Crystal record: LaZnAl2Sn (I4mm)

LaZnAl2Sn was built from LaZnAl2Si (I4mm; itself a constructed crystal) by replacing Si by Sn.

How was it computed?
VASP relaxed the cell in r2SCAN, with PBE PAW potentials (Al, Zn, Sn_d, La), a 500 eV cutoff, Gaussian smearing of 0.1 eV. That geometry also served for the hybrid HSE06 (VASP). A copy was also relaxed with PBEsol (GPAW) and the machine-learned potential PET-OMAD-S.

Computing times, on virtual CPUs of a shared Intel Xeon server
Method | k-points | One run
r2SCAN (VASP) | 10×10×10 | not given
r2SCAN (GPAW) | 10×10×10 | 6.9 min on 8 CPUs
PBEsol (GPAW) | 10×10×10 | 5.6 min on 2 CPUs
r2SCAN+D3(BJ) (VASP) | 10×10×10 | not given
HSE06 (VASP) | 8×8×8 | not given
HSE03 (VASP) | 8×8×8 | not given
PET-OMAD-S | n/a | under 1 s on 1 CPU
One run is the wall time to compute the 5-atom cell from scratch, at fixed geometry with those k-points, plus any analysis of its bands, orbitals and charges, which differs between methods. HSE06 (VASP) takes its exact exchange from every second k-point along each axis. HSE03 (VASP) takes its exact exchange from every second k-point along each axis.

HSE06 tends to make a metal's bands too wide and its moments too large, so a GGA is often nearer to measurement. The density of states is a broadened average over interpolated bands, and can be 20% or more from the value at the Fermi level itself.

Where are the atoms?
The crystal is tetragonal (I4mm). Its primitive cell in POSCAR format:
LaZnAl2Sn
1.0
-4.3963 0 0
0 4.3963 0
2.1982 -2.1982 -5.6906
Al Sn Zn La
2 1 1 1
Direct
0.7448 0.2448 0.4896
0.2448 0.7448 0.4896
0.3995 0.3995 0.799
0.6329 0.6329 0.2659
0.0104 0.0104 0.0207

What does the calculation predict?
Property | Method and value
Formation energy (eV/atom) | r2SCAN gives −0.415, PBEsol gives −0.394, PET-OMAD-S gives −0.348
Volume per atom (Å³) | r2SCAN gives 22.00, PBEsol gives 21.47, PET-OMAD-S gives 21.37
Density of states at E_F (states/eV per atom) | r2SCAN gives 0.51, HSE06 gives 0.43, PBEsol gives 0.52

It has no band gap in r2SCAN. It has none in HSE06 or HSE03 either.

What is known of its stability?
At 0 K, PET-OMAD-S finds it unstable against strain.